Relaxed surfaces of ScMgGa2 (Amm2)

Miller indices refer to the conventional cell with roughly a = 4.0 Å, b = 4.0 Å, c = 10.0 Å. A slab's termination, or an adsorbate's site, needn't be the most stable one. Unless it was free, the lattice is the bulk crystal's, which may come from another functional.

A (001) slab (4 Ga, 2 Mg and 2 Sc atoms), relaxed in RPBE with the first 4 atoms held:
8
Lattice="4.0799 0 0 0 4.0412 0 0 0 22.7223" pbc="T T F"
Mg 0 2.021 6.38
Ga 2.04 0 6.685
Ga 2.04 2.021 8.423
Sc 0 0 8.987
Mg 2.04 2.021 11.242
Ga 0 0 11.827
Ga 0 2.021 13.609
Sc 2.04 0 13.888

A (001) slab with H added as an adsorbate (8 Ga, 1 H, 4 Mg and 4 Sc atoms), relaxed in RPBE with the first 8 atoms held:
17
Lattice="4.0799 4.0412 0 -4.0799 4.0412 0 0 0 22.7223" pbc="T T F"
Mg 0 2.021 6.38
Mg 0 6.062 6.38
Ga -2.04 4.041 6.685
Ga 2.04 4.041 6.685
Ga -2.04 2.021 8.423
Ga 2.04 2.021 8.423
Sc 0 0 8.987
Sc 0 4.041 8.987
Mg -1.962 6.062 11.218
Mg 1.987 6.062 11.2
Ga 0.013 0.088 11.858
Ga 0.013 3.953 11.858
Ga -0.11 6.062 13.564
Ga 0.276 2.021 13.747
Sc -2.009 3.887 13.907
Sc 2.071 4.195 13.907
H -1.459 2.021 14.586

A (001) slab with H added as an adsorbate (8 Ga, 1 H, 4 Mg and 4 Sc atoms), relaxed in RPBE with the first 8 atoms held:
17
Lattice="4.0799 4.0412 0 -4.0799 4.0412 0 0 0 22.7223" pbc="T T F"
Mg 0 2.021 6.38
Mg 0 6.062 6.38
Ga -2.04 4.041 6.685
Ga 2.04 4.041 6.685
Ga -2.04 2.021 8.423
Ga 2.04 2.021 8.423
Sc 0 0 8.987
Sc 0 4.041 8.987
Mg -2.038 2.021 11.198
Mg -2.026 6.062 11.202
Ga 0.008 0.01 11.865
Ga 0.008 4.032 11.865
Ga 0.346 2.021 13.631
Ga -0.315 6.062 13.619
Sc -2.033 3.749 13.978
Sc 2.047 4.333 13.978
H -1.986 2.021 14.977

A (001) slab with H added as an adsorbate (8 Ga, 1 H, 4 Mg and 4 Sc atoms), relaxed in RPBE with the first 8 atoms held:
17
Lattice="4.0799 4.0412 0 -4.0799 4.0412 0 0 0 22.7223" pbc="T T F"
Sc -2.04 4.041 6.338
Sc 2.04 4.041 6.338
Ga 0 2.021 6.62
Ga 0 6.062 6.62
Ga 0 0 8.401
Ga 0 4.041 8.401
Mg -2.04 2.021 8.987
Mg 2.04 2.021 8.987
Sc -0.063 3.994 11.207
Sc 0.007 8.03 11.281
Ga 2.023 2.012 11.777
Ga 2.021 5.975 11.821
Ga -2.174 4.006 13.424
Ga 1.983 3.99 13.578
Mg -0.044 2.002 13.769
Mg -0.087 5.935 13.836
H -1.585 4.565 14.863

A (111) slab (6 Ga, 3 Mg and 3 Sc atoms), relaxed in RPBE with the first 4 atoms held:
12
Lattice="5.4325 0 0 1.5321 5.5344 0 0 0 21.3539" pbc="T T F"
Ga 5.418 2.926 10.211
Sc 5.175 0.014 10.366
Mg 2.592 2.205 10.982
Ga 3.901 4.822 11.143
Ga 6.908 5.439 7.33
Sc 1.317 2.642 7.736
Ga 3.994 1.877 8.204
Mg 4.127 4.817 8.232
Ga 3.825 0.448 13.086
Sc 5.166 3.002 13.088
Mg 2.595 5.286 13.621
Ga 2.398 2.428 13.941

A (111) slab (6 Ga, 3 Mg and 3 Sc atoms), relaxed in RPBE with the first 6 atoms held:
12
Lattice="5.4325 0 0 1.5321 5.5344 0 0 0 21.3539" pbc="T T F"
Ga 6.908 5.439 6.08
Sc 1.317 2.642 6.486
Ga 3.994 1.877 6.954
Mg 4.127 4.817 6.982
Ga 5.418 2.926 8.961
Sc 5.175 0.014 9.116
Mg 2.629 2.227 9.632
Ga 3.928 4.874 9.876
Ga 3.848 0.506 11.812
Sc 5.184 3.064 11.826
Mg 2.617 5.344 12.349
Ga 2.416 2.488 12.638

A (111) slab with H added as an adsorbate (6 Ga, 1 H, 3 Mg and 3 Sc atoms), relaxed in RPBE with the first 6 atoms held:
13
Lattice="5.4325 0 0 1.5321 5.5344 0 0 0 21.3539" pbc="T T F"
Ga 2.398 2.428 6.163
Mg 2.595 5.286 6.483
Ga 3.825 0.448 7.018
Sc 5.166 3.002 7.016
Ga 3.901 4.822 8.961
Mg 2.592 2.205 9.122
Sc 6.68 5.513 9.688
Ga 5.391 2.9 9.914
Mg 4.12 5.062 11.726
Ga 3.933 2.095 11.964
Sc 1.287 2.953 12.416
Ga 5.476 0.202 12.616
H 6.527 4.535 13.745

A (111) slab with H added as an adsorbate (6 Ga, 1 H, 3 Mg and 3 Sc atoms), relaxed in RPBE with the first 6 atoms held:
13
Lattice="5.4325 0 0 1.5321 5.5344 0 0 0 21.3539" pbc="T T F"
Ga 6.908 5.439 6.08
Sc 1.317 2.642 6.486
Ga 3.994 1.877 6.954
Mg 4.127 4.817 6.982
Ga 5.418 2.926 8.961
Sc 5.175 0.014 9.116
Mg 2.622 2.205 9.628
Ga 3.918 4.838 9.861
Ga 3.815 0.348 11.812
Sc 5.032 2.926 11.841
Mg 2.535 5.081 12.278
Ga 2.243 2.202 12.625
H 3.486 3.377 13.198
